Relaxed surfaces of Rb2DyP5O15 (Cc)

Miller indices refer to the conventional cell with roughly a = 8.5 Å, b = 11.6 Å, c = 13.1 Å, beta = 90.1°. A slab's termination, or an adsorbate's site, needn't be the most stable one. Unless it was free, the lattice is the bulk crystal's, which may come from another functional.

A (110) slab (4 Dy, 60 O, 20 P and 8 Rb atoms), relaxed in r2SCAN with the first 34 atoms held:
92
Lattice="7.1718 0 0 -0.0142 13.1153 0 0 0 29.1074" pbc="T T F"
O 5.602 0.492 12.305
Rb 1.108 0.029 12.521
O 5.748 10.152 12.486
P 0.969 3.55 12.615
O 3.282 9.508 12.679
P 2.428 6.031 12.871
O 1.135 5.079 13.018
O 3.659 5.305 13.235
Rb 4.455 2.624 13.604
O 2.059 7.289 13.566
O 0.623 2.833 13.878
O 0.297 9.391 14.111
P 6.159 10.106 14.051
Rb 6.031 6.584 14.15
O 6.489 11.635 14.335
O 2.457 11.409 14.773
Dy 2.482 9.048 14.919
O 5.007 9.613 14.857
O 4.488 12.9 14.933
O 2.292 0.849 15.04
O 6.737 0.729 15.385
P 2.974 12.685 15.356
P 5.949 12.585 15.52
O 3.787 7.44 15.928
O 0.584 4.849 16.139
O 0.89 7.405 16.054
Dy 0.719 2.488 16.206
O 5.513 2.945 16.278
O 4.59 5.195 16.613
O 2.988 3.203 16.672
P 0.978 6.125 16.813
O 5.918 11.858 16.803
O 3.146 12.497 16.919
P 4.385 3.639 16.959
O 1.043 11.669 6.986
O 6.06 12.718 7.824
O 3.977 11.354 8.179
P 0.181 11.605 8.168
O 6.55 10.231 8.262
O 3.874 0.83 8.36
Dy 4.734 9.259 8.443
P 4.657 12.669 8.477
O 6.02 7.405 8.997
O 3.161 7.367 9.124
O 2.862 4.798 9.354
O 0.634 2.811 9.492
O 0.68 11.929 9.549
Dy 2.977 2.535 9.653
O 6.795 5.088 9.661
O 5.244 3.079 9.879
P 3.23 6.122 9.955
O 5.132 12.589 10.044
P 6.648 3.55 10.082
P 6.124 6.474 10.172
Rb 1.062 9.255 10.544
O 4.416 9.785 10.479
O 4.678 5.956 10.589
O 3.401 0.934 11.142
O 2.381 6.369 11.283
P 4.569 0.01 11.375
O 6.78 6.972 11.394
O 6.823 3.583 11.708
O 2.134 3.09 11.802
P 4.27 10.252 11.883
O 3.865 11.778 11.984
P 3.834 6.525 17.117
O 2.481 9.647 17.259
O 2.412 5.93 17.45
Rb 5.98 9.112 17.68
O 1.285 0.904 17.785
O 0.105 6.318 18.137
P 2.306 13.019 18.161
O 0.017 3.161 18.369
O 4.421 7.03 18.369
O 1.461 11.652 18.433
O 4.629 3.553 18.538
P 2.12 10.217 18.568
O 3.238 0.201 19.274
P 6.066 3.406 19.327
O 1.082 9.44 19.459
Rb 5.996 12.795 19.648
O 3.179 10.303 19.724
P 0.162 6.044 19.752
O 6.182 4.874 19.916
Rb 2.329 2.778 20.14
O 1.473 5.455 20.129
O 5.821 2.427 20.411
O 6.743 7.216 20.417
P 1.928 9.867 20.91
Rb 4.019 6.615 21.06
O 1.294 11.076 21.438
O 2.411 8.706 21.648

A (010) slab (4 Dy, 60 O, 20 P and 8 Rb atoms), relaxed in r2SCAN with the first 34 atoms held:
92
Lattice="8.436 0 0 -0.0241 13.1153 0 0 0 27.1057" pbc="T T F"
O 5.33 5.2 11.753
O 1.375 7.289 12.006
O 4.301 7.444 11.998
P 5.491 3.644 12.124
Rb 8.414 0.028 12.167
P 8.405 3.549 12.332
P 3.354 12.688 12.314
O 0.39 5.078 12.433
O 2.579 11.411 12.391
Dy 2.715 9.05 12.459
O 2.711 0.851 12.691
P 5.295 6.538 12.656
O 6.898 3.593 12.92
O 6.653 7.048 12.9
O 4.438 3.208 13.085
O 4.719 12.502 13.095
O 0.788 2.834 13.355
O 0.776 9.392 13.75
O 4.732 5.944 14.011
O 4.426 9.766 14.021
O 6.665 0.49 14.206
O 6.885 10.151 14.185
O 2.699 7.409 14.415
P 5.283 13.096 14.45
Dy 2.727 2.492 14.647
O 2.591 4.853 14.715
O 0.378 11.636 14.672
P 3.366 6.13 14.792
P 8.393 10.107 14.774
Rb 8.402 6.586 14.938
P 5.479 10.202 14.982
O 1.387 0.732 15.1
O 4.313 0.887 15.108
O 5.318 11.758 15.353
O 0.988 12.167 7.145
O 2.682 0.952 7.885
O 0.858 6.014 7.925
O 2.471 10.312 8.014
P 1.411 0.285 8.15
Rb 3.704 6.408 8.298
P 1.126 11.058 8.315
O 6.798 6.689 8.378
O 4.603 9.033 8.366
O 0.211 1.136 8.456
O 7.535 4.319 8.616
P 7.989 5.825 8.602
O -0.002 10.198 8.607
O 4.422 11.499 8.912
P 3.75 10.044 8.993
O 5.695 0.547 9.227
Dy 7.062 2.404 9.244
O 1.458 12.252 9.356
P 5.187 12.439 9.961
Rb 2.802 2.605 10.217
O 8.313 6.167 10.274
Rb 6.809 8.727 10.303
O 3.187 9.759 10.362
O 2.236 5.259 10.676
O 5.579 2.925 10.814
O 6.158 11.673 10.767
O 3.92 12.946 10.836
O 8.394 2.908 10.969
P 1.093 6.012 11.247
P 1.081 12.57 15.859
O 8.382 9.465 16.137
O 6.17 5.116 16.339
O 3.932 6.388 16.269
O 5.567 9.483 16.291
O 2.224 11.817 16.429
O 3.199 3.202 16.744
Rb 6.821 2.17 16.802
O 8.301 12.725 16.832
Rb 2.79 9.162 16.889
P 5.199 5.881 17.145
O 1.47 5.694 17.75
O 5.683 7.105 17.879
Dy 7.05 8.961 17.862
P 3.762 3.486 18.112
O 4.434 4.941 18.194
O 0.01 3.641 18.499
O 7.523 10.877 18.49
P 7.976 12.383 18.503
O 0.199 7.694 18.65
O 6.81 0.132 18.728
O 4.615 2.475 18.739
P 1.138 4.5 18.791
Rb 3.692 12.965 18.808
P 1.399 6.843 18.955
O 2.483 3.755 19.092
O 2.67 7.51 19.22
O 0.846 12.571 19.18
O 1 5.609 19.96

A (110) slab (4 Dy, 60 O, 20 P and 8 Rb atoms), relaxed in r2SCAN with the first 46 atoms held:
92
Lattice="7.1718 0 0 -0.0142 13.1153 0 0 0 31.2095" pbc="T T F"
P 3.188 6.135 12.277
O 0.956 11.868 12.267
P 6.595 3.649 12.422
O 5.356 12.507 12.383
P 6.05 6.543 12.581
O 4.435 9.77 12.686
O 4.623 5.948 12.922
Rb 1.065 9.186 13.135
O 3.489 0.89 13.221
O 2.319 6.348 13.587
P 4.592 13.099 13.636
O 6.651 7.05 13.824
O 6.779 3.596 14.029
O 2.092 3.06 14.053
P 4.277 10.204 14.103
O 3.882 11.76 14.194
O 5.602 0.492 14.592
Rb 1.108 0.029 14.807
O 5.748 10.152 14.773
P 0.969 3.55 14.901
O 3.282 9.508 14.966
P 2.428 6.031 15.157
O 1.135 5.079 15.304
O 3.659 5.305 15.522
Rb 4.455 2.624 15.891
O 2.059 7.289 15.853
O 0.623 2.833 16.165
P 6.159 10.106 16.338
Rb 6.031 6.584 16.437
O 0.297 9.391 16.397
O 6.489 11.635 16.621
O 5.007 9.613 17.144
O 2.457 11.409 17.059
Dy 2.482 9.048 17.206
O 4.488 12.9 17.219
O 2.292 0.849 17.326
P 2.974 12.685 17.642
O 6.737 0.729 17.672
P 5.949 12.585 17.807
O 3.787 7.44 18.214
O 0.89 7.405 18.34
O 0.584 4.849 18.426
Dy 0.719 2.488 18.492
O 5.513 2.945 18.564
O 4.59 5.195 18.9
O 2.988 3.203 18.958
O 1.063 9.912 8.006
P 1.2 10.105 9.488
O 1.452 11.686 9.77
O 2.486 9.467 10.019
O 7.078 9.705 10.202
O 4.709 11.438 10.256
O 6.684 13.009 10.418
O 4.419 0.895 10.568
Dy 4.651 9.197 10.614
P 5.175 12.763 10.795
O 1.776 0.762 10.912
P 0.98 12.606 10.966
O 5.953 7.489 11.419
O 3.161 7.398 11.489
O 2.811 4.831 11.648
Dy 2.905 2.479 11.782
O 0.569 2.953 11.788
O 6.79 5.21 12.085
O 5.188 3.209 12.201
P 0.962 6.122 19.113
O 5.911 11.86 19.098
P 4.39 3.645 19.231
O 3.145 12.541 19.239
P 3.835 6.532 19.397
O 2.174 9.674 19.454
O 2.406 5.948 19.771
Rb 6.241 9.106 19.884
O 1.23 0.844 20.118
O 0.079 6.326 20.424
P 2.328 13.036 20.505
O 4.459 7.057 20.624
O -0.002 3.214 20.725
O 4.624 3.584 20.822
P 2.464 10.213 20.829
O 1.642 11.637 20.978
Rb 6.01 -0.001 21.578
O 3.282 0.369 21.557
P 6.031 3.503 21.656
P 0.075 6.161 22.042
O 2.248 9.406 22.058
O 6.112 4.994 22.212
Rb 2.344 2.955 22.37
O 1.38 5.62 22.514
O 6.652 7.384 22.619
O 5.776 2.57 22.777
Rb 3.712 7.198 23.146

A (11-1) slab (4 Dy, 60 O, 20 P and 8 Rb atoms), relaxed in r2SCAN with the first 36 atoms held:
92
Lattice="7.1718 0 0 -2.2244 14.7748 0 0 0 28.5084" pbc="T T F"
P 0.218 8.269 11.945
O -0.151 9.705 11.981
O 4.568 5.587 12.069
O 2.797 12.363 12.053
O -0.119 5.123 12.338
Dy 0.271 11.89 12.369
O -1.075 7.492 12.516
O 3.16 1.098 12.551
O 1.279 2.814 12.602
O 1.449 7.793 12.604
O 5.932 0.478 12.743
Rb 3.821 9.35 12.825
P 5.931 5.95 12.864
P 2.396 2.202 13.389
O 3.392 3.094 14.002
O 1.577 10.93 14.006
O -1.32 10.957 14.135
O 0.014 13.585 14.083
Rb 2.245 5.585 14.169
O 5.585 5.897 14.316
Rb 6.069 2.783 14.406
O 1.686 1.272 14.502
Rb 3.817 13.274 14.751
P -0.144 14.625 15.14
O 5.546 8.729 15.391
P -1.233 10.172 15.399
P 1.629 10.675 15.481
O 2.38 9.255 15.651
O 3.552 0.113 15.758
O 0.202 10.304 16.057
O -1.138 14.405 16.226
O 0.081 4.673 16.263
O 2.231 11.698 16.348
O 3.303 7.104 16.393
Dy 5.681 6.666 16.54
O 5.07 10.966 16.462
Rb -1.416 9.486 6.952
O 3.893 7.548 7.604
O 3.161 10.524 7.927
O 0.278 7.603 7.961
P 3.66 7.56 9.041
P 0.695 6.972 9.215
O 0.516 5.5 9.42
P 3.102 10.38 9.386
O 2.238 7.259 9.579
O 4.527 6.464 9.798
O 3.998 8.953 9.76
O 4.127 11.488 10.023
O 5.457 4.139 10.215
O 1.885 10.351 10.227
O 2.175 1.553 10.259
O 0.052 7.788 10.434
O 2.921 4.559 10.536
O 4.477 0.659 10.576
O 6.694 1.675 10.615
Dy 0.659 3.608 10.6
P 4.331 5.036 10.563
O 4.167 13.94 10.576
P 2.961 0.561 11.029
O 0.348 13.891 11.142
P 5.925 0.57 11.249
P 4.048 12.501 11.248
O 5.319 12.266 12.007
O 0.78 7.567 16.661
P 2.188 8.04 16.679
O 4.045 2.251 16.836
O 4.563 4.664 16.909
O 2.239 3.907 16.989
O 0.339 2.257 17.059
P 3.86 0.761 17.225
P 0.685 3.742 17.25
P 3.693 3.682 17.595
O 5.2 0.209 17.661
Dy 0.31 0.337 18.008
P 5.211 11.42 18.008
O 4.979 8.395 18.144
O 2.449 8.789 18.093
O 4.815 12.884 18.146
O 2.701 0.472 18.153
O -0.88 6.14 18.644
O -0.659 11.072 18.618
O 3.993 10.645 18.694
O 0.406 3.969 18.757
P 3.846 9.016 18.878
Rb 1.766 12.431 18.864
O 3.692 3.443 19.043
P 0.106 5.42 19.582
O 1.432 6.122 19.642
Rb 0.175 8.585 19.824
O 3.601 8.767 20.31
Rb 3.961 5.732 20.626
O -0.52 4.996 20.865

A (10-1) slab (6 Dy, 90 O, 30 P and 12 Rb atoms), relaxed in r2SCAN with the first 54 atoms held:
138
Lattice="11.6005 0 0 0 15.5811 0 0 0 27.8541" pbc="T T F"
O 6.268 7.374 11.681
O 11.133 15.164 11.681
O 2.767 2.336 12.09
O 3.033 10.127 12.09
P 10.172 0.518 12.332
P 7.229 8.309 12.332
O 0.197 7.365 12.362
O 5.603 15.156 12.362
O 6.962 2.248 12.79
P 7.039 3.741 12.752
O 4.245 5.352 12.83
O 8.541 7.785 12.803
O 10.439 10.038 12.79
P 10.362 11.532 12.752
O 1.555 13.143 12.83
O 8.859 15.576 12.803
O 8.512 4.218 13.098
O 8.889 12.008 13.098
Rb 1.385 4.566 13.195
Rb 4.415 12.357 13.195
O 10.968 1.235 13.544
O 6.433 9.026 13.544
O 6.258 4.322 14.002
O 10.054 5.919 14.001
O 11.142 12.113 14.002
O 7.347 13.71 14.001
Dy 6.894 0.334 14.179
Rb 2.343 0.495 14.185
P 4.903 5.126 14.156
Dy 10.507 8.125 14.179
Rb 3.458 8.286 14.185
P 0.897 12.917 14.156
O 10.481 3.526 14.366
P 9.348 4.674 14.391
O 6.92 11.317 14.366
P 8.053 12.464 14.391
P 10.379 2.012 14.836
P 7.021 9.802 14.836
O 4 4.019 14.908
O 1.8 11.809 14.908
O 5.147 6.288 15.024
O 0.653 14.078 15.024
O 8.973 1.584 15.081
O 0.862 6.734 15.051
O 8.427 9.375 15.081
O 4.938 14.525 15.051
O 5.333 1.86 15.232
O 0.468 9.651 15.232
O 8.568 4.614 15.641
O 8.833 12.404 15.641
O 11.403 1.852 15.912
P 4.371 2.796 15.883
O 5.998 9.643 15.912
P 1.429 10.586 15.883
O 1.165 1.55 7.48
O 4.635 9.34 7.48
P 1.258 1.175 8.879
P 4.542 8.966 8.879
O 4.478 7.491 9.263
O 1.322 15.281 9.263
O 9.594 3.214 9.442
O 7.807 11.005 9.442
Rb 7.023 2.091 9.471
Rb 10.377 9.882 9.471
O 2.516 1.915 9.567
O 3.285 9.706 9.567
O 0.028 1.696 9.762
O 5.772 9.487 9.762
O 0.247 7.048 9.866
O 5.553 14.839 9.866
O 3.992 3.749 10.334
O 1.809 11.539 10.334
P 10.632 2.74 10.389
P 6.768 10.531 10.389
Rb 9.521 5.848 10.659
Rb 7.88 13.638 10.659
O 4.622 1.345 10.77
P 3.426 2.398 10.766
Dy 4.457 5.951 10.756
O 1.179 9.135 10.77
P 2.374 10.188 10.766
Dy 1.343 13.741 10.756
P 1.013 7.496 11.058
P 4.787 15.287 11.058
O 11.331 3.719 11.257
O 2.431 6.905 11.261
O 6.07 11.509 11.257
O 3.37 14.695 11.261
O 9.794 1.708 11.372
O 7.607 9.498 11.372
O 6.626 4.426 11.495
O 10.774 12.217 11.495
O 3.049 2.182 16.233
O 2.751 9.972 16.233
O 1.378 4.602 16.333
P 1.318 6.103 16.315
O 4.422 12.393 16.333
P 4.482 13.894 16.315
O 9.994 7.556 16.468
O 7.406 15.347 16.468
O 2.699 6.76 16.73
O 3.101 14.55 16.73
Rb 7.059 6.835 16.82
Rb 10.342 14.626 16.82
O 5.022 3.496 17.128
O 0.779 11.287 17.128
Dy 1.359 2.646 17.481
Dy 4.441 10.436 17.481
Rb 7.585 2.667 17.59
O 0.416 6.522 17.577
Rb 9.815 10.458 17.59
O 5.384 14.312 17.577
P 10.639 7.233 17.773
P 6.761 15.023 17.773
O 1.424 0.398 17.895
O 4.377 8.189 17.895
O 4.499 5.714 18.081
O 1.301 13.504 18.081
P 3.491 6.98 18.155
P 2.309 14.77 18.155
O 9.752 5.884 18.365
O 7.648 13.675 18.365
P 4.411 4.166 18.532
P 1.39 11.956 18.532
O 2.98 3.701 18.607
O 11.308 3.851 18.634
O 2.82 11.492 18.607
O 6.093 11.642 18.634
O 6.785 0.392 18.878
O 10.616 8.183 18.878
P 10.048 4.521 18.984
P 7.353 12.312 18.984
O 2.601 6.932 19.303
O 3.199 14.723 19.303
O 5.425 3.884 19.538
O 0.375 11.675 19.538
O 8.973 3.949 19.771
O 8.428 11.74 19.771
